Relaxed structures from a DFT study of Zr(cyclo[CCHCHCHCH])Cp adsorbed on Si-terminated ZrSi2(021) (axes c < a < b)

They can include metastable forms and reference structures, such as a clean host or a free molecule. Learned potentials proposed many of the starting structures, and made any amorphous part.

A slab (C10H9Si60Zr31), relaxed in rev-vdW-DF2 with the first 50 atoms held:
110
Lattice="12.395 0 0 -1.3933 12.3164 0 0 0 27.5" pbc="T T F"
Si 7.082 2.377 6
Si 4.324 4.841 6
Si 1.566 7.304 6
Si 11.204 9.767 6
Si 8.446 12.23 6
Si 2.045 2.289 6.352
Si 11.682 4.753 6.352
Si 8.925 7.216 6.352
Si 6.167 9.679 6.352
Si 3.409 12.143 6.352
Zr 0.223 0.25 7.045
Zr 9.861 2.713 7.045
Zr 7.103 5.177 7.045
Zr 4.345 7.64 7.045
Zr 1.588 10.103 7.045
Zr 7.454 0.019 7.301
Zr 4.696 2.482 7.301
Zr 1.939 4.946 7.301
Zr -0.819 7.409 7.301
Zr 8.818 9.872 7.301
Si 2.875 0.443 7.993
Si 0.117 2.906 7.993
Si 9.754 5.369 7.993
Si 6.997 7.833 7.993
Si 4.239 10.296 7.993
Si 10.233 0.355 8.345
Si 7.476 2.818 8.345
Si 4.718 5.282 8.345
Si 1.96 7.745 8.345
Si -0.797 10.208 8.345
Si 5.992 1.158 9.291
Si 3.235 3.621 9.291
Si 0.477 6.085 9.291
Si 10.114 8.548 9.291
Si 7.357 11.011 9.291
Si 0.956 1.07 9.642
Si 10.593 3.533 9.642
Si 7.835 5.997 9.642
Si 5.078 8.46 9.642
Si 2.32 10.923 9.642
Zr 8.771 1.494 10.335
Zr 6.014 3.957 10.335
Zr 3.256 6.421 10.335
Zr 0.499 8.884 10.335
Zr 10.136 11.347 10.335
Zr 3.607 1.263 10.591
Zr 0.849 3.726 10.591
Zr 10.487 6.189 10.591
Zr 7.729 8.653 10.591
Zr 4.971 11.116 10.591
Si 0.407 11.556 11.226
Si 11.425 1.709 11.254
Si 8.668 4.161 11.27
Si 5.918 6.618 11.271
Si 3.171 9.081 11.255
Si 10.507 8.987 11.649
Si 6.405 1.622 11.667
Si 3.65 4.084 11.667
Si 0.882 6.542 11.655
Si 7.765 11.464 11.655
Si 2.171 2.441 12.608
Si 11.812 4.911 12.596
Si 9.061 7.369 12.608
Si 6.309 9.825 12.597
Si 3.548 12.286 12.612
Si 9.46 2.29 12.992
Si 6.71 4.737 13.021
Si 3.97 7.192 12.995
Si 1.24 9.643 12.992
Si 10.806 12.171 12.99
Zr 7.642 0.22 13.643
Zr 2.116 5.154 13.641
Zr 4.872 2.679 13.66
Zr -0.631 7.598 13.659
Zr 8.985 10.081 13.659
Zr 2.512 0.036 13.761
Zr -0.262 2.526 13.827
Zr 3.903 9.877 13.828
Zr 9.399 4.977 13.857
Zr 6.646 7.435 13.858
Si -0.656 10.37 14.405
Si 10.348 0.561 14.524
Si 7.636 2.971 14.52
Si 4.852 5.454 14.525
Si 2.152 7.881 14.522
Si -0.422 5.098 14.937
Si 9.223 7.551 14.948
Si 6.477 10.007 14.937
Si 5.18 0.137 14.975
Si 2.308 2.697 14.967
C 0.179 11.303 15.902
H 1.87 9.909 16.424
H -0.005 0.497 16.458
H 5.543 3.226 16.585
Zr 3.281 0.907 16.748
C 1.183 10.692 16.744
C -0.538 12.219 16.763
C 4.965 2.699 17.343
H 3.175 4.016 17.594
H 6.297 0.971 17.847
C 3.721 3.122 17.884
C 5.371 1.514 18.018
C 1.078 11.209 18.045
C 0.004 12.16 18.057
H 1.03 0.387 18.925
C 3.354 2.199 18.896
H 1.671 10.896 18.9
C 4.377 1.208 18.983
H 2.466 2.26 19.519
H 4.407 0.381 19.686

A slab (C10H9Si60Zr31), relaxed in rev-vdW-DF2 with the first 50 atoms held:
110
Lattice="12.395 0 0 -1.3933 12.3164 0 0 0 27.5" pbc="T T F"
Si 7.082 2.377 6
Si 4.324 4.841 6
Si 1.566 7.304 6
Si 11.204 9.767 6
Si 8.446 12.23 6
Si 2.045 2.289 6.352
Si 11.682 4.753 6.352
Si 8.925 7.216 6.352
Si 6.167 9.679 6.352
Si 3.409 12.143 6.352
Zr 0.223 0.25 7.045
Zr 9.861 2.713 7.045
Zr 7.103 5.177 7.045
Zr 4.345 7.64 7.045
Zr 1.588 10.103 7.045
Zr 7.454 0.019 7.301
Zr 4.696 2.482 7.301
Zr 1.939 4.946 7.301
Zr -0.819 7.409 7.301
Zr 8.818 9.872 7.301
Si 2.875 0.443 7.993
Si 0.117 2.906 7.993
Si 9.754 5.369 7.993
Si 6.997 7.833 7.993
Si 4.239 10.296 7.993
Si 10.233 0.355 8.345
Si 7.476 2.818 8.345
Si 4.718 5.282 8.345
Si 1.96 7.745 8.345
Si -0.797 10.208 8.345
Si 5.992 1.158 9.291
Si 3.235 3.621 9.291
Si 0.477 6.085 9.291
Si 10.114 8.548 9.291
Si 7.357 11.011 9.291
Si 0.956 1.07 9.642
Si 10.593 3.533 9.642
Si 7.835 5.997 9.642
Si 5.078 8.46 9.642
Si 2.32 10.923 9.642
Zr 8.771 1.494 10.335
Zr 6.014 3.957 10.335
Zr 3.256 6.421 10.335
Zr 0.499 8.884 10.335
Zr 10.136 11.347 10.335
Zr 3.607 1.263 10.591
Zr 0.849 3.726 10.591
Zr 10.487 6.189 10.591
Zr 7.729 8.653 10.591
Zr 4.971 11.116 10.591
Si 11.438 1.703 11.225
Si 8.667 4.172 11.254
Si 5.91 6.624 11.271
Si 3.16 9.081 11.271
Si 0.414 11.545 11.255
Si 7.749 11.45 11.649
Si 6.4 1.612 11.655
Si 3.647 4.086 11.667
Si 0.892 6.547 11.667
Si 10.519 9.005 11.655
Si 2.183 2.433 12.613
Si 11.808 4.904 12.608
Si 9.054 7.374 12.597
Si 6.303 9.832 12.608
Si 3.551 12.289 12.597
Si 9.441 2.317 12.99
Si 6.702 4.753 12.993
Si 3.952 7.2 13.021
Si 1.212 9.656 12.995
Si 10.878 12.106 12.991
Zr 4.884 2.683 13.644
Zr -0.642 7.618 13.641
Zr 7.62 0.227 13.659
Zr 2.114 5.143 13.66
Zr 9.006 10.061 13.659
Zr 2.538 0.024 13.828
Zr -0.246 2.499 13.761
Zr 9.375 4.989 13.827
Zr 6.641 7.44 13.857
Zr 3.888 9.899 13.858
Si 10.375 0.517 14.404
Si 7.59 3.024 14.523
Si 4.877 5.434 14.521
Si 2.094 7.918 14.525
Si -0.606 10.344 14.523
Si 5.112 0.154 14.937
Si 9.216 7.561 14.937
Si 6.466 10.014 14.948
Si 2.42 2.601 14.976
Si -0.45 5.161 14.966
C 11.208 1.45 15.901
H 0.504 0.057 16.428
H 9.628 2.959 16.454
H 2.761 5.707 16.589
C 12.21 0.839 16.746
Zr 0.518 3.37 16.749
C 10.489 2.365 16.761
C 2.19 5.172 17.346
H 0.39 6.475 17.608
H 3.536 3.453 17.841
C 0.944 5.583 17.892
C 12.101 1.356 18.047
C 2.606 3.989 18.017
C 11.026 2.307 18.056
H 0.297 1.044 18.904
H 10.656 2.85 18.923
C 0.587 4.654 18.902
C 1.617 3.671 18.982
H -0.3 4.707 19.528
H 1.654 2.842 19.683

A slab (C10H9Si60Zr31), relaxed in rev-vdW-DF2 with the first 50 atoms held:
110
Lattice="12.395 0 0 -1.3933 12.3164 0 0 0 27.5" pbc="T T F"
Si 7.082 2.377 6
Si 4.324 4.841 6
Si 1.566 7.304 6
Si 11.204 9.767 6
Si 8.446 12.23 6
Si 2.045 2.289 6.352
Si 11.682 4.753 6.352
Si 8.925 7.216 6.352
Si 6.167 9.679 6.352
Si 3.409 12.143 6.352
Zr 0.223 0.25 7.045
Zr 9.861 2.713 7.045
Zr 7.103 5.177 7.045
Zr 4.345 7.64 7.045
Zr 1.588 10.103 7.045
Zr 7.454 0.019 7.301
Zr 4.696 2.482 7.301
Zr 1.939 4.946 7.301
Zr -0.819 7.409 7.301
Zr 8.818 9.872 7.301
Si 2.875 0.443 7.993
Si 0.117 2.906 7.993
Si 9.754 5.369 7.993
Si 6.997 7.833 7.993
Si 4.239 10.296 7.993
Si 10.233 0.355 8.345
Si 7.476 2.818 8.345
Si 4.718 5.282 8.345
Si 1.96 7.745 8.345
Si -0.797 10.208 8.345
Si 5.992 1.158 9.291
Si 3.235 3.621 9.291
Si 0.477 6.085 9.291
Si 10.114 8.548 9.291
Si 7.357 11.011 9.291
Si 0.956 1.07 9.642
Si 10.593 3.533 9.642
Si 7.835 5.997 9.642
Si 5.078 8.46 9.642
Si 2.32 10.923 9.642
Zr 8.771 1.494 10.335
Zr 6.014 3.957 10.335
Zr 3.256 6.421 10.335
Zr 0.499 8.884 10.335
Zr 10.136 11.347 10.335
Zr 3.607 1.263 10.591
Zr 0.849 3.726 10.591
Zr 10.487 6.189 10.591
Zr 7.729 8.653 10.591
Zr 4.971 11.116 10.591
Si 3.178 9.093 11.25
Si 0.391 11.565 11.244
Si 11.429 1.694 11.271
Si 8.672 4.156 11.274
Si 5.932 6.617 11.26
Si 0.857 6.513 11.623
Si 10.509 9.002 11.643
Si 6.405 1.611 11.684
Si 3.66 4.081 11.652
Si 7.769 11.479 11.673
Si 2.179 2.452 12.557
Si 11.805 4.892 12.594
Si 9.053 7.362 12.594
Si 6.309 9.83 12.592
Si 3.539 12.287 12.648
Si 1.196 9.709 12.95
Si 9.469 2.269 13.018
Si 6.713 4.737 13.02
Si 4.006 7.189 13.025
Si 10.849 12.101 13.105
Zr 2.113 5.128 13.601
Zr -0.666 7.601 13.604
Zr 7.622 0.21 13.697
Zr 4.865 2.685 13.669
Zr 9.005 10.067 13.655
Zr 2.506 0.088 13.788
Zr -0.232 2.512 13.839
Zr 3.896 9.909 13.825
Zr 9.402 4.971 13.866
Zr 6.652 7.438 13.857
Si 2.026 7.824 14.283
Si 7.628 2.982 14.538
Si 10.371 0.531 14.552
Si 4.883 5.433 14.552
Si -0.505 10.292 14.64
Si 2.336 2.674 14.868
Si -0.4 5.1 14.926
Si 9.233 7.551 14.931
Si 6.524 10.011 14.915
Si 5.023 0.132 15.069
C 2.317 8.435 16.03
H 4.448 9.219 16.114
H 0.721 0.781 16.417
C 3.464 9.087 16.586
Zr 1.567 10.79 16.689
H 0.386 7.845 17.011
C 1.357 8.33 17.092
C 1.341 0.344 17.195
H 3.181 1.621 17.187
C 2.617 0.796 17.614
C 3.222 9.374 17.953
H 11.033 11.009 17.957
C -0.424 11.558 18.016
C 1.935 8.861 18.269
H 3.926 9.834 18.644
C 1.655 12.287 18.686
C 0.615 11.356 18.958
H 3.982 0.075 19.235
H 1.492 8.824 19.258
H 0.601 10.639 19.771

A slab (C10H9Si60Zr31), relaxed in rev-vdW-DF2 with the first 50 atoms held:
110
Lattice="12.395 0 0 -1.3933 12.3164 0 0 0 27.5" pbc="T T F"
Si 7.082 2.377 6
Si 4.324 4.841 6
Si 1.566 7.304 6
Si 11.204 9.767 6
Si 8.446 12.23 6
Si 2.045 2.289 6.352
Si 11.682 4.753 6.352
Si 8.925 7.216 6.352
Si 6.167 9.679 6.352
Si 3.409 12.143 6.352
Zr 0.223 0.25 7.045
Zr 9.861 2.713 7.045
Zr 7.103 5.177 7.045
Zr 4.345 7.64 7.045
Zr 1.588 10.103 7.045
Zr 7.454 0.019 7.301
Zr 4.696 2.482 7.301
Zr 1.939 4.946 7.301
Zr -0.819 7.409 7.301
Zr 8.818 9.872 7.301
Si 2.875 0.443 7.993
Si 0.117 2.906 7.993
Si 9.754 5.369 7.993
Si 6.997 7.833 7.993
Si 4.239 10.296 7.993
Si 10.233 0.355 8.345
Si 7.476 2.818 8.345
Si 4.718 5.282 8.345
Si 1.96 7.745 8.345
Si -0.797 10.208 8.345
Si 5.992 1.158 9.291
Si 3.235 3.621 9.291
Si 0.477 6.085 9.291
Si 10.114 8.548 9.291
Si 7.357 11.011 9.291
Si 0.956 1.07 9.642
Si 10.593 3.533 9.642
Si 7.835 5.997 9.642
Si 5.078 8.46 9.642
Si 2.32 10.923 9.642
Zr 8.771 1.494 10.335
Zr 6.014 3.957 10.335
Zr 3.256 6.421 10.335
Zr 0.499 8.884 10.335
Zr 10.136 11.347 10.335
Zr 3.607 1.263 10.591
Zr 0.849 3.726 10.591
Zr 10.487 6.189 10.591
Zr 7.729 8.653 10.591
Zr 4.971 11.116 10.591
Si 0.416 11.542 11.245
Si 11.436 1.716 11.251
Si 8.666 4.174 11.26
Si 5.913 6.621 11.274
Si 3.156 9.084 11.271
Si 10.521 8.991 11.642
Si 7.739 11.438 11.623
Si 6.402 1.632 11.651
Si 3.638 4.082 11.684
Si 0.896 6.546 11.672
Si 2.176 2.433 12.649
Si 11.817 4.91 12.592
Si 9.056 7.359 12.594
Si 6.291 9.816 12.594
Si 3.556 12.296 12.56
Si 10.874 12.136 12.948
Si 9.453 2.323 13.027
Si 6.712 4.74 13.019
Si 3.948 7.2 13.018
Si 1.17 9.676 13.102
Zr 7.615 0.212 13.601
Zr 8.991 10.044 13.603
Zr 4.881 2.674 13.668
Zr 2.111 5.133 13.699
Zr -0.646 7.617 13.652
Zr 2.563 0.035 13.789
Zr -0.228 2.523 13.825
Zr 3.887 9.905 13.838
Zr 9.402 4.983 13.857
Zr 6.641 7.438 13.866
Si 10.302 0.424 14.291
Si 4.864 5.452 14.538
Si 7.609 3 14.552
Si 2.12 7.901 14.551
Si -0.756 10.506 14.632
Si 5.151 0.163 14.873
Si -0.422 5.149 14.915
Si 9.225 7.559 14.931
Si 6.476 10.028 14.926
Si 2.33 2.541 15.068
C 10.869 0.788 16.04
H 11.445 2.989 16.064
H 2.067 10.649 16.36
C 11.424 2.002 16.553
Zr 0.897 0.27 16.68
H 9.083 11.155 17.078
C 9.473 12.17 17.127
C 1.541 11.173 17.153
H 3.977 0.835 17.264
C 3.219 0.154 17.646
H 0.051 9.632 17.808
C 11.75 1.829 17.922
C 0.476 10.626 17.926
C 11.359 0.512 18.281
H -0.243 2.592 18.586
C 2.327 0.425 18.716
C 0.128 11.583 18.909
H 11.38 0.099 19.284
H 2.303 1.334 19.313
H -0.601 11.439 19.699
